Relaxed structures: P63/mmc InSe(0001) on I41/amd NbBO4(110)

7 cells of InSe(0001) on 4 of NbBO4(110), with [1-540] along [1-1-1]; the film is strained by +2.9% and −4.7% in the plane and +0.5% along its normal. The learned potential PET-MAD placed the film on the substrate, for up to three pairs of terminations. DFT then relaxed up to 6 Å on each side of the interface, with the rest of the substrate held and the rest of the film rigid, and the same atoms of each slab alone.

The interface (32 B, 42 In, 32 Nb, 128 O and 42 Se atoms), relaxed in r2SCAN+rVV10:
276
Lattice="10.3603 0 0 -4.5585 9.3035 0 0 0 56" pbc="T T F"
O 3.9 1.044 6.74
O 9.08 1.044 6.74
O -0.981 3.604 6.73
O 4.199 3.604 6.73
O 1.621 5.696 6.74
O 6.801 5.696 6.74
O -3.26 8.256 6.73
O 1.92 8.256 6.73
B -1.139 2.324 7.484
B 4.041 2.324 7.484
B -3.418 6.976 7.484
B 1.762 6.976 7.484
Nb 2.589 0.001 7.708
Nb 7.769 0.001 7.708
Nb 0.31 4.652 7.708
Nb 5.49 4.652 7.708
O 2.803 2.059 8.346
O 7.984 2.059 8.346
O 0.524 6.711 8.346
O 5.704 6.711 8.346
O 0.086 2.601 8.363
O 5.266 2.601 8.363
O -2.194 7.253 8.363
O 2.986 7.253 8.363
O 1.191 0.373 9.064
O 6.371 0.373 9.064
O 1.706 4.284 9.07
O 6.886 4.284 9.07
O -1.089 5.024 9.064
O 4.091 5.024 9.064
O -0.573 8.935 9.07
O 4.607 8.935 9.07
Nb 1.45 2.327 9.821
Nb 6.63 2.327 9.821
Nb -0.829 6.979 9.821
Nb 4.351 6.979 9.821
B -0.001 0.001 9.856
B 5.18 0.001 9.856
B -2.28 4.652 9.856
B 2.9 4.652 9.856
O -0.151 1.22 10.629
O 5.029 1.22 10.629
O 3.057 3.431 10.623
O 8.237 3.431 10.623
O -2.43 5.872 10.629
O 2.75 5.872 10.629
O 0.777 8.082 10.623
O 5.957 8.082 10.623
O 2.434 1.226 11.24
O 7.614 1.226 11.24
O 0.468 3.427 11.241
O 5.648 3.427 11.241
O 0.155 5.878 11.24
O 5.335 5.878 11.24
O -1.811 8.079 11.241
O 3.369 8.079 11.241
B 2.59 0 12.025
B 7.77 0 12.025
Nb -1.14 2.326 12.025
Nb 4.04 2.326 12.025
B 0.311 4.652 12.025
B 5.491 4.652 12.025
Nb -3.419 6.978 12.025
Nb 1.761 6.978 12.025
O 3.764 0.398 12.811
O 8.944 0.398 12.811
O -0.863 4.254 12.811
O 4.317 4.254 12.811
O 1.485 5.049 12.811
O 6.665 5.049 12.811
O -3.142 8.906 12.811
O 2.038 8.906 12.811
O 0.277 1.928 13.437
O 5.457 1.928 13.437
O 2.624 2.723 13.437
O 7.804 2.723 13.437
O -2.003 6.58 13.437
O 3.178 6.58 13.437
O 0.345 7.375 13.437
O 5.525 7.375 13.437
Nb 0 0 14.223
Nb 5.18 0 14.223
B 1.45 2.326 14.223
B 6.631 2.326 14.223
Nb -2.279 4.652 14.223
Nb 2.901 4.652 14.223
B -0.829 6.978 14.223
B 4.351 6.978 14.223
O 1.61 1.097 15.009
O 6.79 1.097 15.009
O 1.291 3.555 15.009
O 6.471 3.555 15.009
O -0.669 5.749 15.009
O 4.511 5.749 15.009
O -0.988 8.207 15.009
O 4.192 8.207 15.009
O 4.2 1.097 15.635
O 9.38 1.097 15.635
O -1.299 3.555 15.635
O 3.881 3.555 15.635
O 1.921 5.749 15.635
O 7.101 5.749 15.635
O -3.578 8.207 15.635
O 1.602 8.207 15.635
Nb 2.59 0 16.421
Nb 7.77 0 16.421
B -1.14 2.326 16.421
B 4.04 2.326 16.421
Nb 0.311 4.652 16.421
Nb 5.491 4.652 16.421
B -3.419 6.978 16.421
B 1.761 6.978 16.421
O 2.867 1.928 17.206
O 8.047 1.928 17.206
O 0.034 2.723 17.206
O 5.214 2.723 17.206
O 0.588 6.58 17.206
O 5.768 6.58 17.206
O -2.245 7.375 17.206
O 2.935 7.375 17.206
O 1.174 0.398 17.833
O 6.354 0.398 17.833
O 1.727 4.254 17.833
O 6.907 4.254 17.833
O -1.106 5.049 17.833
O 4.075 5.049 17.833
O -0.552 8.906 17.833
O 4.628 8.906 17.833
B 0 0 18.619
B 5.18 0 18.619
Nb 1.45 2.326 18.619
Nb 6.631 2.326 18.619
B -2.279 4.652 18.619
B 2.901 4.652 18.619
Nb -0.829 6.978 18.619
Nb 4.351 6.978 18.619
O -0.155 1.225 19.41
O 5.025 1.226 19.408
O 3.056 3.425 19.407
O 8.237 3.425 19.409
O -2.435 5.879 19.407
O 2.746 5.878 19.409
O 0.777 8.078 19.41
O 5.956 8.079 19.408
O 2.432 1.226 20.028
O 7.615 1.222 20.027
O 0.47 3.427 20.024
O 5.647 3.426 20.021
O 0.155 5.877 20.026
O 5.332 5.875 20.02
O -1.815 8.083 20.022
O 3.369 8.078 20.031
B 2.589 0.001 20.796
B 7.771 0 20.8
Nb -1.137 2.323 20.826
Nb 4.04 2.324 20.822
B 0.314 4.652 20.791
B 5.489 4.651 20.788
Nb 1.762 6.979 20.827
Nb 6.939 6.98 20.82
O 3.782 0.381 21.581
O 8.96 0.378 21.59
O -0.875 4.27 21.578
O 4.298 4.269 21.571
O 1.501 5.033 21.58
O 6.676 5.032 21.574
O -3.158 8.926 21.586
O 2.023 8.924 21.589
O 0.217 2.043 22.298
O 5.398 2.043 22.29
O 2.685 2.606 22.299
O 7.866 2.605 22.287
O -2.062 6.696 22.273
O 3.115 6.693 22.302
O 0.406 7.264 22.296
O 5.584 7.261 22.286
Nb 5.177 0.003 22.942
Nb 2.904 4.649 22.932
Nb -2.279 4.655 22.92
Nb 5.801 9.3 22.946
B -0.838 6.985 23.143
B 1.448 2.327 23.162
B 6.632 2.327 23.151
B 4.361 6.968 23.154
O 1.309 1.042 23.909
O 6.491 1.05 23.904
O 1.586 3.618 23.9
O 6.772 3.62 23.882
O -0.975 5.702 23.885
O 4.242 5.671 23.877
O 4.494 8.245 23.908
O -0.717 8.268 23.882
Se 8.888 0.949 26.876
Se 2.337 2.262 26.917
Se -0.464 4.894 26.937
Se 3.29 6.254 26.934
Se -3.258 7.569 26.858
Se 0.542 8.915 26.923
Se 6.085 3.585 26.952
In 0.778 0.512 28.162
In 4.561 1.841 28.229
In 8.348 3.163 28.21
In 1.784 4.487 28.216
In 5.563 5.844 28.185
In -1.012 7.154 28.169
In 2.798 8.512 28.19
In 0.776 0.514 30.965
In 4.567 1.844 30.995
In 8.356 3.172 30.986
In 1.786 4.503 30.989
In 5.573 5.838 30.975
In -1.003 7.164 30.967
In 2.792 8.496 30.978
Se 8.886 0.933 32.261
Se 2.314 2.262 32.261
Se 6.103 3.591 32.261
Se -0.468 4.92 32.261
Se 3.32 6.249 32.261
Se -3.251 7.578 32.261
Se 0.538 8.907 32.261
Se 0.799 0.527 35.399
Se 4.588 1.857 35.399
Se 8.377 3.186 35.399
Se 1.805 4.515 35.399
Se 5.594 5.844 35.399
Se -0.977 7.173 35.399
Se 2.812 8.502 35.399
In 8.909 0.945 36.684
In 2.337 2.273 36.684
In 6.126 3.603 36.684
In -0.445 4.932 36.684
In 3.344 6.261 36.684
In -3.228 7.59 36.684
In 0.561 8.919 36.684
In 8.906 0.946 39.476
In 2.334 2.275 39.476
In 6.123 3.604 39.476
In -0.448 4.933 39.476
In 3.341 6.262 39.476
In -3.231 7.591 39.476
In 0.558 8.92 39.476
Se 0.796 0.529 40.76
Se 4.585 1.858 40.76
Se 8.374 3.187 40.76
Se 1.803 4.516 40.76
Se 5.592 5.845 40.76
Se -0.98 7.174 40.76
Se 2.809 8.503 40.76
Se 8.887 0.94 43.899
Se 2.316 2.269 43.899
Se 6.105 3.598 43.899
Se -0.467 4.927 43.899
Se 3.322 6.256 43.899
Se -3.249 7.585 43.899
Se 0.54 8.914 43.899
In 0.778 0.523 45.181
In 4.567 1.852 45.181
In 8.356 3.181 45.181
In 1.784 4.51 45.181
In 5.573 5.839 45.181
In -0.998 7.168 45.181
In 2.791 8.497 45.181
In 0.779 0.519 47.975
In 4.568 1.848 47.975
In 8.357 3.177 47.975
In 1.785 4.506 47.975
In 5.574 5.835 47.975
In -0.997 7.164 47.975
In 2.792 8.493 47.975
Se 8.891 0.935 49.261
Se 2.319 2.264 49.261
Se 6.108 3.593 49.261
Se -0.463 4.922 49.261
Se 3.326 6.251 49.261
Se -3.246 7.58 49.261
Se 0.543 8.909 49.261

The strained slab of P63/mmc InSe(0001) alone (42 In and 42 Se atoms), relaxed in r2SCAN+rVV10:
84
Lattice="10.3603 0 0 -4.5585 9.3035 0 0 0 35.84" pbc="T T F"
Se 8.887 0.93 6.74
Se 2.316 2.259 6.74
Se 6.106 3.588 6.739
Se -0.466 4.917 6.74
Se 3.323 6.247 6.739
Se -3.25 7.575 6.74
Se 0.539 8.904 6.74
In 0.775 0.513 8.027
In 4.564 1.842 8.027
In 8.354 3.171 8.027
In 1.783 4.501 8.027
In 5.571 5.829 8.027
In -1.001 7.158 8.028
In 2.788 8.487 8.027
In 0.777 0.517 10.819
In 4.565 1.846 10.819
In 8.355 3.175 10.82
In 1.783 4.504 10.819
In 5.572 5.833 10.819
In -0.999 7.162 10.819
In 2.79 8.492 10.819
Se 8.884 0.933 12.101
Se 2.312 2.262 12.101
Se 6.101 3.591 12.101
Se -0.47 4.921 12.101
Se 3.319 6.25 12.101
Se -3.253 7.579 12.101
Se 0.536 8.908 12.101
Se 0.797 0.528 15.239
Se 4.586 1.857 15.239
Se 8.375 3.186 15.239
Se 1.803 4.515 15.239
Se 5.592 5.844 15.239
Se -0.979 7.173 15.239
Se 2.81 8.502 15.239
In 8.907 0.945 16.523
In 2.335 2.274 16.523
In 6.124 3.603 16.523
In -0.447 4.932 16.523
In 3.342 6.261 16.523
In -3.23 7.59 16.523
In 0.559 8.919 16.523
In 8.904 0.946 19.315
In 2.333 2.275 19.315
In 6.122 3.604 19.315
In -0.45 4.933 19.315
In 3.339 6.263 19.315
In -3.232 7.592 19.315
In 0.556 8.921 19.315
Se 0.794 0.529 20.599
Se 4.583 1.858 20.599
Se 8.372 3.187 20.599
Se 1.801 4.516 20.599
Se 5.59 5.845 20.599
Se -0.982 7.174 20.599
Se 2.807 8.503 20.599
Se 8.885 0.94 23.738
Se 2.314 2.269 23.738
Se 6.103 3.598 23.738
Se -0.469 4.927 23.738
Se 3.32 6.257 23.738
Se -3.251 7.585 23.738
Se 0.538 8.915 23.738
In 0.776 0.523 25.021
In 4.565 1.852 25.021
In 8.354 3.181 25.021
In 1.782 4.51 25.021
In 5.571 5.839 25.021
In -1 7.168 25.021
In 2.789 8.498 25.021
In 0.777 0.519 27.814
In 4.566 1.848 27.814
In 8.355 3.177 27.814
In 1.784 4.506 27.814
In 5.572 5.836 27.814
In -0.999 7.165 27.814
In 2.79 8.494 27.814
Se 8.889 0.935 29.101
Se 2.317 2.264 29.101
Se 6.106 3.593 29.101
Se -0.465 4.922 29.101
Se 3.324 6.251 29.101
Se -3.247 7.581 29.101
Se 0.541 8.909 29.101
